Relaxed structures from a DFT study of Ge on Ru's site at the I1 stacking fault on (0001) in Ru (P63/mmc)

They can include metastable forms and reference structures, such as a clean host or a free molecule. Learned potentials proposed many of the starting structures, and made any amorphous part.

A guest at one site (GeRu131), relaxed in r2SCAN:
132
Lattice="8.1128 -4.6839 0 0 9.3679 0 -1.3521 0.7807 23.4827" pbc="T T T"
Ru 6.768 -3.907 2.106
Ru 2.709 -1.564 2.105
Ru 5.417 -1.566 2.106
Ru 1.358 0.778 2.12
Ru 4.061 0.778 2.105
Ru 6.768 0.777 2.11
Ru 0.007 3.118 2.106
Ru 2.711 3.119 2.103
Ru 5.413 3.118 2.108
Ru 1.358 5.463 2.108
Ru 4.063 5.46 2.11
Ru 0.007 7.803 2.103
Ru 4.061 -2.344 4.244
Ru 0.006 -0.003 4.245
Ru 2.71 -0.003 4.244
Ru 5.413 -0.003 4.244
Ru 1.358 2.339 4.245
Ru 6.766 2.338 4.244
Ru 0.006 4.681 4.244
Ru 2.71 4.681 4.244
Ru 5.414 4.68 4.244
Ru 6.765 -2.345 4.251
Ru 4.062 2.339 4.255
Ru 1.358 7.023 4.255
Ru 6.766 -3.907 6.373
Ru 2.711 -1.564 6.375
Ru 5.416 -1.566 6.382
Ru 1.358 0.777 6.383
Ru 4.062 0.776 6.375
Ru 6.766 0.777 6.376
Ru 0.006 3.119 6.373
Ru 2.708 3.12 6.373
Ru 5.411 3.118 6.383
Ru 1.358 5.465 6.383
Ru 4.062 5.461 6.376
Ru 0.004 7.805 6.373
Ru 4.061 -2.343 8.482
Ru 6.767 -2.346 8.49
Ru 0.004 -0.003 8.479
Ru 2.706 -0.001 8.478
Ru 5.412 -0.004 8.482
Ru 1.357 2.34 8.479
Ru 4.058 2.339 8.49
Ru 6.764 2.34 8.48
Ru 0.006 4.68 8.479
Ru 2.708 4.682 8.48
Ru 5.415 4.681 8.479
Ru 1.355 7.026 8.49
Ru 5.409 -1.561 10.656
Ge 1.352 0.781 10.656
Ru 4.12 0.782 10.658
Ru 6.759 0.779 10.656
Ru 5.409 3.123 10.656
Ru -0.031 3.178 10.655
Ru 2.738 3.18 10.656
Ru 1.352 5.465 10.656
Ru 4.058 5.467 10.656
Ru 6.697 5.463 10.655
Ru -0.033 7.749 10.656
Ru 2.735 7.751 10.658
Ru 5.405 -3.119 12.831
Ru 1.348 -0.779 12.834
Ru 4.05 -0.777 12.823
Ru 6.756 -0.779 12.831
Ru -0.001 1.562 12.835
Ru 2.7 1.564 12.834
Ru 5.402 1.565 12.834
Ru 1.349 3.904 12.823
Ru 4.053 3.906 12.833
Ru 6.759 3.906 12.823
Ru -0.004 6.247 12.833
Ru 2.698 6.249 12.834
Ru 6.755 -3.899 14.938
Ru 2.698 -1.558 14.94
Ru 5.401 -1.557 14.931
Ru 1.346 0.784 14.93
Ru 4.051 0.784 14.94
Ru 6.755 0.784 14.937
Ru -0.007 3.125 14.938
Ru 2.7 3.124 14.94
Ru 5.406 3.128 14.93
Ru 1.347 5.464 14.93
Ru 4.051 5.468 14.937
Ru -0.003 7.809 14.94
Ru 5.404 -3.12 17.069
Ru 1.346 -0.777 17.068
Ru 4.052 -0.778 17.062
Ru 6.756 -0.778 17.069
Ru -0.006 1.565 17.069
Ru 2.698 1.565 17.068
Ru 5.403 1.565 17.069
Ru 1.347 3.906 17.058
Ru 4.051 3.907 17.069
Ru 6.756 3.907 17.058
Ru -0.006 6.248 17.069
Ru 2.698 6.248 17.069
Ru 6.756 -3.9 19.208
Ru 2.697 -1.557 19.206
Ru 5.4 -1.557 19.206
Ru 1.347 0.784 19.193
Ru 4.049 0.785 19.206
Ru 6.754 0.785 19.203
Ru -0.005 3.125 19.208
Ru 2.698 3.127 19.21
Ru 5.404 3.127 19.205
Ru 1.346 5.466 19.205
Ru 4.05 5.468 19.203
Ru -0.007 7.81 19.21
Ru 5.407 -3.122 21.332
Ru 1.35 -0.779 21.337
Ru 4.054 -0.779 21.334
Ru 6.759 -0.78 21.332
Ru -0.001 1.562 21.337
Ru 2.702 1.562 21.337
Ru 5.406 1.562 21.335
Ru 1.35 3.904 21.333
Ru 4.054 3.904 21.333
Ru 6.759 3.904 21.333
Ru -0.002 6.247 21.333
Ru 2.702 6.247 21.335
Ru 2.706 -1.562 23.464
Ru 5.411 -1.563 23.462
Ru -1.349 0.78 23.459
Ru 1.353 0.78 23.458
Ru 4.058 0.78 23.464
Ru 0.002 3.121 23.459
Ru 2.706 3.122 23.463
Ru 5.411 3.122 23.463
Ru -1.35 5.463 23.461
Ru 1.354 5.463 23.463
Ru 4.059 5.464 23.461
Ru 0.002 7.805 23.463

A guest at one site (GeRu131), relaxed in r2SCAN:
132
Lattice="8.1128 -4.6839 0 0 9.3679 0 -1.3521 0.7807 23.4827" pbc="T T T"
Ru 6.771 -3.908 2.116
Ru 2.712 -1.565 2.102
Ru 5.416 -1.566 2.103
Ru 1.359 0.776 2.108
Ru 4.062 0.777 2.116
Ru 6.768 0.776 2.103
Ru 0.006 3.119 2.108
Ru 2.712 3.119 2.108
Ru 5.416 3.118 2.102
Ru 1.362 5.458 2.116
Ru 4.063 5.461 2.102
Ru 0.007 7.803 2.102
Ru 6.762 -2.347 4.236
Ru 2.713 -0.008 4.238
Ru 5.413 -0.002 4.249
Ru 4.068 2.338 4.238
Ru 6.767 2.34 4.242
Ru 0.005 4.685 4.236
Ru 2.711 4.684 4.236
Ru 5.415 4.681 4.25
Ru 1.358 7.022 4.25
Ru 4.061 7.022 4.242
Ru 0.003 9.362 4.236
Ru 1.36 2.338 4.26
Ru 0.009 3.118 6.349
Ru 6.768 -3.906 6.374
Ru 2.712 -1.566 6.376
Ru 5.413 -1.566 6.375
Ru 1.355 0.78 6.353
Ru 4.06 0.779 6.373
Ru 6.766 0.779 6.375
Ru 2.707 3.121 6.353
Ru 5.416 3.118 6.376
Ru 1.358 5.46 6.374
Ru 4.062 5.464 6.375
Ru 0.003 7.802 6.375
Ru 6.748 -2.358 8.487
Ru 4.061 -2.344 8.486
Ru 2.728 -0.01 8.49
Ru 5.414 -0.003 8.481
Ge 1.356 2.34 8.547
Ru 4.077 2.326 8.49
Ru 6.764 2.339 8.486
Ru 0.007 4.703 8.487
Ru 2.705 4.705 8.487
Ru 5.412 4.681 8.482
Ru 1.357 7.025 8.482
Ru -0.018 9.356 8.487
Ru 6.763 -3.904 10.654
Ru 2.689 -1.553 10.661
Ru 5.42 -1.549 10.66
Ru 1.347 0.725 10.7
Ru 4.057 0.781 10.655
Ru 6.756 0.764 10.66
Ru -0.041 3.146 10.703
Ru 5.394 3.132 10.661
Ru 2.75 3.155 10.7
Ru 1.354 5.463 10.654
Ru 4.056 5.45 10.658
Ru 0.012 7.814 10.658
Ru 1.348 -0.777 12.816
Ru 4.055 -0.777 12.831
Ru 6.76 -0.78 12.814
Ru -0.006 1.561 12.828
Ru 2.702 1.563 12.827
Ru 5.405 1.561 12.831
Ru 1.349 3.909 12.828
Ru 4.051 3.905 12.816
Ru 6.755 3.907 12.832
Ru 2.698 6.249 12.832
Ru 5.403 6.244 12.831
Ru -0.002 6.251 12.831
Ru 6.757 -3.898 14.928
Ru 2.697 -1.557 14.935
Ru 5.404 -1.56 14.932
Ru 1.347 0.787 14.94
Ru 4.047 0.786 14.929
Ru 6.757 0.784 14.932
Ru -0.006 3.126 14.943
Ru 2.696 3.123 14.94
Ru 5.402 3.127 14.935
Ru 1.346 5.465 14.928
Ru 4.051 5.469 14.934
Ru -0.006 7.809 14.934
Ru 5.403 -3.12 17.071
Ru 1.346 -0.777 17.063
Ru 4.053 -0.776 17.067
Ru 6.756 -0.778 17.065
Ru -0.007 1.564 17.068
Ru 2.7 1.564 17.071
Ru 5.403 1.563 17.067
Ru 1.346 3.908 17.068
Ru 4.05 3.907 17.063
Ru 6.754 3.908 17.067
Ru -0.005 6.249 17.071
Ru 2.697 6.249 17.067
Ru 2.697 -1.557 19.206
Ru 5.402 -1.558 19.204
Ru 1.345 0.785 19.205
Ru 4.049 0.785 19.202
Ru 6.754 0.785 19.204
Ru -0.007 3.126 19.211
Ru 2.697 3.127 19.205
Ru 5.401 3.127 19.206
Ru 1.346 5.47 19.202
Ru 4.05 5.468 19.205
Ru 6.753 5.467 19.202
Ru -0.007 7.81 19.205
Ru 5.408 -3.122 21.335
Ru 1.35 -0.779 21.33
Ru 4.055 -0.779 21.334
Ru 6.761 -0.781 21.327
Ru -0.003 1.562 21.329
Ru 2.703 1.562 21.335
Ru 5.406 1.562 21.334
Ru 1.35 3.905 21.329
Ru 4.054 3.904 21.33
Ru 6.758 3.906 21.334
Ru -0.001 6.245 21.335
Ru 2.701 6.246 21.334
Ru 2.706 -1.563 23.461
Ru 5.413 -1.563 23.457
Ru -1.35 0.782 23.455
Ru 1.354 0.781 23.459
Ru 4.056 0.781 23.46
Ru 0.003 3.121 23.474
Ru 2.705 3.121 23.459
Ru 5.411 3.121 23.461
Ru -1.348 5.462 23.457
Ru 1.352 5.463 23.455
Ru 4.06 5.464 23.46
Ru 0.003 7.803 23.46

A guest at one site (GeRu131), relaxed in r2SCAN:
132
Lattice="8.1128 -4.6839 0 0 9.3679 0 -1.3521 0.7807 23.4827" pbc="T T T"
Ru 5.416 -1.566 2.109
Ru 1.36 0.776 2.123
Ru 4.069 0.777 2.102
Ru 6.769 0.775 2.101
Ru 0.005 3.123 2.102
Ru 2.715 3.123 2.1
Ru 5.415 3.117 2.108
Ru 1.36 5.462 2.108
Ru 4.065 5.46 2.101
Ru 6.762 5.46 2.102
Ru 0.005 7.797 2.1
Ru 2.714 7.797 2.102
Ru 4.065 -2.346 4.244
Ru 6.764 -2.344 4.244
Ru 2.714 -0.006 4.216
Ru 5.416 -0.005 4.244
Ru 1.361 2.341 4.215
Ru 4.065 2.341 4.244
Ru 6.766 2.337 4.244
Ru 0.007 4.682 4.243
Ru 2.712 4.682 4.244
Ru 5.414 4.679 4.243
Ru 1.357 7.019 4.244
Ru 0.005 9.361 4.215
Ru 6.75 -3.895 6.379
Ru 5.412 -1.563 6.38
Ge 1.357 0.778 6.368
Ru 4.082 0.789 6.381
Ru 6.767 0.776 6.381
Ru -0.013 3.128 6.379
Ru 2.731 3.128 6.379
Ru 5.418 3.12 6.379
Ru 1.359 5.458 6.379
Ru 4.063 5.461 6.381
Ru 0.009 7.781 6.379
Ru 2.71 7.781 6.381
Ru 4.064 -2.344 8.49
Ru 6.761 -2.342 8.491
Ru 0.007 -0.003 8.514
Ru 2.704 0 8.516
Ru 5.414 -0.005 8.49
Ru 1.359 2.337 8.514
Ru 4.065 2.343 8.489
Ru 6.763 2.339 8.489
Ru 0.006 4.683 8.489
Ru 2.708 4.683 8.489
Ru 5.412 4.679 8.489
Ru 1.355 7.018 8.489
Ru 1.35 0.782 10.63
Ru 2.72 -1.556 10.664
Ru 5.402 -1.558 10.655
Ru 4.06 0.765 10.664
Ru 6.761 0.782 10.664
Ru 0.012 3.138 10.666
Ru 2.693 3.135 10.665
Ru 5.415 3.128 10.653
Ru 6.754 5.447 10.666
Ru 1.351 5.457 10.653
Ru 4.055 5.463 10.664
Ru -0.016 7.81 10.665
Ru 5.404 -3.12 12.827
Ru 1.348 -0.777 12.832
Ru 4.051 -0.778 12.829
Ru 6.756 -0.778 12.827
Ru -0.006 1.565 12.832
Ru 2.699 1.564 12.832
Ru 5.402 1.566 12.828
Ru 1.349 3.905 12.829
Ru 4.052 3.905 12.828
Ru 6.757 3.905 12.829
Ru -0.003 6.248 12.828
Ru 2.697 6.249 12.828
Ru 6.756 -3.898 14.938
Ru 2.697 -1.557 14.937
Ru 5.405 -1.559 14.935
Ru 1.344 0.785 14.928
Ru 4.049 0.785 14.937
Ru 6.754 0.785 14.935
Ru -0.007 3.124 14.938
Ru 2.699 3.125 14.939
Ru 5.401 3.125 14.934
Ru 1.346 5.47 14.934
Ru 4.049 5.468 14.935
Ru -0.005 7.81 14.939
Ru 5.401 -3.119 17.066
Ru 1.345 -0.776 17.068
Ru 4.05 -0.777 17.065
Ru 6.754 -0.776 17.066
Ru -0.004 1.564 17.074
Ru 2.696 1.565 17.068
Ru 5.403 1.564 17.067
Ru 1.345 3.908 17.064
Ru 4.049 3.908 17.067
Ru 6.753 3.907 17.064
Ru -0.007 6.25 17.067
Ru 2.699 6.249 17.067
Ru 6.755 -3.899 19.202
Ru 2.696 -1.557 19.205
Ru 5.401 -1.557 19.203
Ru 1.345 0.785 19.2
Ru 4.048 0.786 19.205
Ru 6.754 0.785 19.206
Ru -0.007 3.125 19.202
Ru 2.697 3.126 19.206
Ru 5.401 3.127 19.204
Ru 1.345 5.469 19.204
Ru 4.049 5.468 19.206
Ru -0.007 7.811 19.206
Ru 5.407 -3.122 21.329
Ru 1.349 -0.778 21.33
Ru 4.056 -0.78 21.332
Ru 6.759 -0.779 21.329
Ru -0.002 1.562 21.344
Ru 2.7 1.562 21.33
Ru 5.406 1.563 21.334
Ru 1.35 3.904 21.328
Ru 4.053 3.905 21.333
Ru 6.759 3.905 21.328
Ru -0.003 6.248 21.333
Ru 2.702 6.247 21.334
Ru 2.706 -1.563 23.458
Ru 5.413 -1.564 23.465
Ru -1.35 0.78 23.461
Ru 1.354 0.78 23.461
Ru 4.059 0.78 23.458
Ru 0.002 3.121 23.461
Ru 2.705 3.119 23.466
Ru 5.411 3.12 23.457
Ru -1.35 5.463 23.458
Ru 1.355 5.464 23.457
Ru 4.059 5.464 23.458
Ru 0.003 7.808 23.466

A guest at one site (GeRu131), relaxed in r2SCAN:
132
Lattice="8.1128 -4.6839 0 0 9.3679 0 -1.3521 0.7807 23.4827" pbc="T T T"
Ru 6.748 -3.895 2.107
Ru 5.414 -1.565 2.107
Ge 1.359 0.777 2.114
Ru 4.087 0.788 2.109
Ru 6.768 0.776 2.108
Ru -0.014 3.13 2.107
Ru 2.736 3.132 2.108
Ru 5.42 3.119 2.108
Ru 1.361 5.456 2.108
Ru 4.064 5.46 2.108
Ru 0.008 7.775 2.108
Ru 2.713 7.776 2.109
Ru 6.766 -2.345 4.249
Ru 4.065 2.34 4.25
Ru 1.358 7.02 4.25
Ru 4.065 -2.346 4.252
Ru 2.715 -0.006 4.278
Ru 5.416 -0.005 4.252
Ru 1.362 2.341 4.275
Ru 6.767 2.337 4.251
Ru 0.008 4.68 4.251
Ru 2.711 4.681 4.251
Ru 5.416 4.678 4.251
Ru 0.005 9.36 4.275
Ru 6.764 -3.905 6.386
Ru 5.416 -1.566 6.378
Ru 1.357 0.778 6.37
Ru 4.067 0.779 6.388
Ru 6.767 0.777 6.386
Ru 0.003 3.121 6.386
Ru 2.714 3.12 6.389
Ru 5.414 3.119 6.377
Ru 1.358 5.462 6.377
Ru 4.063 5.461 6.386
Ru 0.007 7.8 6.389
Ru 2.711 7.798 6.388
Ru 4.061 -2.344 8.49
Ru 6.767 -2.346 8.483
Ru 2.708 -0.002 8.489
Ru 5.412 -0.003 8.49
Ru 1.356 2.341 8.49
Ru 4.06 2.34 8.481
Ru 6.765 2.339 8.49
Ru 0.005 4.681 8.49
Ru 2.709 4.681 8.49
Ru 5.414 4.681 8.49
Ru 1.356 7.024 8.481
Ru 0.003 9.365 8.49
Ru 1.354 0.779 10.64
Ru 2.702 -1.558 10.662
Ru 5.412 -1.563 10.661
Ru 4.052 0.78 10.662
Ru 6.76 0.781 10.655
Ru 0.001 3.126 10.663
Ru 2.703 3.121 10.666
Ru 5.408 3.125 10.656
Ru 1.349 5.464 10.656
Ru 4.056 5.465 10.655
Ru 6.758 5.462 10.663
Ru 0.001 7.808 10.666
Ru 4.052 -0.778 12.825
Ru 6.756 -0.777 12.827
Ru -0.003 1.563 12.831
Ru 2.699 1.566 12.827
Ru 5.403 1.563 12.828
Ru 1.349 3.908 12.825
Ru 4.05 3.906 12.827
Ru 6.755 3.904 12.825
Ru -0.006 6.249 12.827
Ru 2.7 6.249 12.828
Ru 5.403 6.247 12.827
Ru 1.345 8.59 12.827
Ru 6.756 -3.898 14.929
Ru 2.697 -1.557 14.933
Ru 5.402 -1.557 14.933
Ru 1.344 0.785 14.928
Ru 4.049 0.785 14.933
Ru 6.754 0.785 14.933
Ru -0.007 3.124 14.929
Ru 2.697 3.125 14.934
Ru 5.401 3.126 14.932
Ru 1.346 5.469 14.932
Ru 4.05 5.469 14.933
Ru -0.006 7.812 14.934
Ru 5.403 -3.119 17.061
Ru 1.344 -0.775 17.061
Ru 4.051 -0.778 17.063
Ru 6.755 -0.778 17.061
Ru -0.006 1.565 17.08
Ru 2.695 1.566 17.061
Ru 5.401 1.565 17.067
Ru 1.346 3.907 17.059
Ru 4.048 3.907 17.064
Ru 6.755 3.907 17.059
Ru 2.698 6.25 17.067
Ru -0.008 6.251 17.064
Ru 6.753 -3.899 19.203
Ru 2.696 -1.557 19.2
Ru 5.401 -1.557 19.21
Ru 1.345 0.785 19.203
Ru 4.049 0.786 19.2
Ru 6.753 0.785 19.2
Ru -0.007 3.127 19.203
Ru 2.695 3.126 19.211
Ru 5.401 3.126 19.199
Ru 1.345 5.469 19.199
Ru 4.048 5.469 19.2
Ru -0.008 7.813 19.211
Ru 4.055 -0.78 21.336
Ru 6.757 -0.776 21.325
Ru -0.003 1.563 21.344
Ru 2.706 1.564 21.326
Ru 5.406 1.563 21.328
Ru 1.353 3.907 21.324
Ru 4.053 3.904 21.335
Ru 6.758 3.9 21.324
Ru -0.002 6.248 21.335
Ru 2.702 6.247 21.328
Ru 5.402 6.246 21.325
Ru 1.351 8.584 21.326
Ru 1.356 0.779 23.434
Ru 0.004 3.123 23.434
Ru 6.762 5.461 23.434
Ru 2.708 -1.562 23.458
Ru 5.409 -1.562 23.458
Ru 4.059 0.778 23.458
Ru 2.708 3.122 23.459
Ru 5.409 3.121 23.457
Ru -1.349 5.465 23.457
Ru 1.354 5.465 23.457
Ru 4.058 5.462 23.457
Ru 0.002 7.803 23.459

A guest at one site (GeRu131), relaxed in r2SCAN:
132
Lattice="8.1128 -4.6839 0 0 9.3679 0 -1.3521 0.7807 23.4827" pbc="T T T"
Ru 6.767 -3.907 2.136
Ru 2.715 -1.567 2.111
Ru 5.415 -1.567 2.111
Ru 1.363 0.78 2.138
Ru 4.065 0.777 2.113
Ru 6.769 0.775 2.112
Ru 0.008 3.122 2.11
Ru 2.713 3.118 2.112
Ru 5.413 3.116 2.11
Ru 1.359 5.459 2.113
Ru 4.064 5.462 2.111
Ru 0.006 7.798 2.138
Ru 4.062 -2.345 4.247
Ru 0.007 -0.004 4.233
Ru 4.064 2.339 4.246
Ru 0.007 4.679 4.246
Ru 6.766 -2.342 4.254
Ru 2.716 -0.004 4.256
Ru 5.414 -0.004 4.253
Ru 1.36 2.342 4.257
Ru 6.764 2.335 4.257
Ru 2.71 4.681 4.253
Ru 5.411 4.68 4.254
Ru 1.362 7.018 4.256
Ru 6.767 -3.907 6.382
Ru 2.711 -1.565 6.377
Ru 5.416 -1.565 6.383
Ru 1.358 0.777 6.382
Ru 4.064 0.776 6.384
Ru 6.766 0.776 6.384
Ru 0.007 3.117 6.375
Ru 2.711 3.12 6.384
Ru 5.417 3.12 6.375
Ru 1.36 5.46 6.384
Ru 4.063 5.46 6.383
Ru 0.007 7.803 6.382
Ru 4.059 -2.344 8.489
Ru 6.767 -2.347 8.49
Ru 0.005 -0.003 8.477
Ru 2.709 -0.001 8.489
Ru 5.414 -0.003 8.487
Ru 1.356 2.34 8.49
Ru 4.063 2.34 8.488
Ru 6.765 2.339 8.49
Ru 0.006 4.679 8.488
Ru 2.71 4.681 8.487
Ru 5.416 4.681 8.49
Ru 1.356 7.023 8.489
Ru 6.761 -3.904 10.669
Ru 2.708 -1.563 10.656
Ru 5.407 -1.565 10.655
Ru 1.353 0.785 10.659
Ru 4.054 0.781 10.657
Ru 6.762 0.785 10.655
Ru 0.004 3.121 10.656
Ru 2.701 3.119 10.655
Ru 5.412 3.12 10.656
Ru 1.351 5.466 10.657
Ru 4.059 5.467 10.655
Ru -0.003 7.803 10.659
Ru 5.407 -3.122 12.823
Ru 1.347 -0.778 12.825
Ru 4.052 -0.778 12.827
Ru 6.756 -0.777 12.827
Ru -0.004 1.564 12.823
Ru 2.699 1.563 12.826
Ru 5.404 1.564 12.827
Ru 1.348 3.906 12.827
Ru 4.051 3.905 12.827
Ru 6.756 3.905 12.823
Ru -0.004 6.249 12.826
Ru 2.7 6.248 12.827
Ru 6.755 -3.9 14.944
Ru 2.696 -1.557 14.931
Ru 5.404 -1.559 14.927
Ru 1.345 0.783 14.929
Ru 4.051 0.784 14.933
Ru 6.755 0.782 14.932
Ru -0.007 3.125 14.928
Ru 2.7 3.127 14.932
Ru 5.402 3.128 14.928
Ru 1.347 5.468 14.933
Ru 4.052 5.468 14.927
Ru -0.006 7.812 14.929
Ru 5.401 -3.118 17.065
Ru 1.344 -0.776 17.07
Ru 4.051 -0.776 17.061
Ru 6.754 -0.779 17.071
Ru -0.005 1.565 17.064
Ru 2.697 1.565 17.062
Ru 5.401 1.565 17.061
Ru 1.346 3.908 17.061
Ru 4.052 3.908 17.071
Ru 6.755 3.906 17.064
Ru -0.007 6.25 17.062
Ru 2.698 6.248 17.061
Ru 6.754 -3.899 19.216
Ru 2.695 -1.556 19.206
Ru 5.4 -1.552 19.197
Ru 1.35 0.784 19.197
Ru 4.048 0.785 19.198
Ru 6.753 0.783 19.207
Ru -0.006 3.131 19.196
Ru 2.698 3.128 19.207
Ru 5.398 3.123 19.196
Ru 1.344 5.469 19.198
Ru 4.044 5.467 19.197
Ru -0.004 7.807 19.197
Ru 5.406 -3.121 21.304
Ru 1.351 -0.78 21.332
Ru 4.051 -0.778 21.329
Ru 6.759 -0.776 21.331
Ru -0.003 1.566 21.305
Ru 2.702 1.564 21.33
Ru 5.405 1.561 21.329
Ru 1.35 3.907 21.329
Ru 4.052 3.903 21.331
Ru 6.755 3.904 21.305
Ru -0.003 6.246 21.33
Ru 2.699 6.249 21.329
Ru 2.708 -1.564 23.462
Ru 5.411 -1.538 23.46
Ge -1.349 0.779 23.47
Ru 1.373 0.768 23.463
Ru 4.058 0.78 23.463
Ru 0.001 3.146 23.462
Ru 2.703 3.12 23.461
Ru 5.388 3.11 23.462
Ru -1.351 5.467 23.461
Ru 1.354 5.463 23.463
Ru 4.037 5.451 23.46
Ru 0.021 7.794 23.463
